Relaxed crystal structures

TeCl2F2 (P-421m), relaxed in r2SCAN+D4:
{"group": "P-42_1m", "cell": {"a": 5.87, "c": 6.603}, "sites": [["Te", "2c", 0, 0.5, 0.1015], ["Cl", "4e", 0.2051, 0.7051, 0.3387], ["F", "4e", 0.2581, 0.7581, 0.8676]]}

TeCl2F2 (C2/c), relaxed in r2SCAN+D4:
{"group": "C2/c", "cell": {"a": 6.946, "b": 12.778, "c": 7.589, "beta": 133.92}, "sites": [["Te", "4e", 0, 0.0457, 0.25], ["F", "8f", 0.8002, 0.0691, 0.8988], ["Cl", "8f", 0.6905, 0.1609, 0.1684]]}

TeCl2F2 (P-3), relaxed in r2SCAN+D4:
{"group": "P-3", "cell": {"a": 6.244, "c": 10.634}, "sites": [["Te", "1a", 0, 0, 0], ["Te", "2d", "1/3", "2/3", 0.2286], ["F", "6g", 0.259, 0.293, 0.1077], ["Cl", "6g", 0.3584, 0.9921, 0.3467]]}

TeCl3F3 (R3), relaxed in r2SCAN+D4:
{"group": "R3", "cell": {"a": 6.221, "c": 14.939}, "sites": [["Te", "3a", 0, 0, 0], ["Cl", "9b", 0.3038, 0.3223, 0.0826], ["F", "9b", 0.7717, 0.7548, 0.9238]]}

TeCl6 (R-3), relaxed in r2SCAN+D4:
{"group": "R-3", "cell": {"a": 6.3, "c": 17.078}, "sites": [["Te", "3a", 0, 0, 0], ["Cl", "18f", 0.2949, 0.3129, 0.0798]]}

TeO2Cl2 (Cmce), relaxed in r2SCAN+D4:
{"group": "Cmce", "cell": {"a": 14.266, "b": 5.237, "c": 5.237}, "sites": [["Te", "4a", 0, 0, 0], ["Cl", "8d", 0.1626, 0, 0], ["O", "8f", 0, 0.1807, 0.3193]]}

TeCl3F3 (R3m), relaxed in r2SCAN+D4:
{"group": "R3m", "cell": {"a": 10.449, "c": 5.469}, "sites": [["Te", "3a", 0, 0, 0], ["Cl", "9b", 0.1081, 0.8919, 0.2223], ["F", "9b", 0.2522, 0.7478, 0.4562]]}

TeCl4F2 (I4/m), relaxed in r2SCAN+D4:
{"group": "I4/m", "cell": {"a": 7, "c": 7.015}, "sites": [["Te", "2a", 0, 0, 0], ["Cl", "8h", 0.2913, 0.1569, 0], ["F", "4e", 0, 0, 0.2688]]}
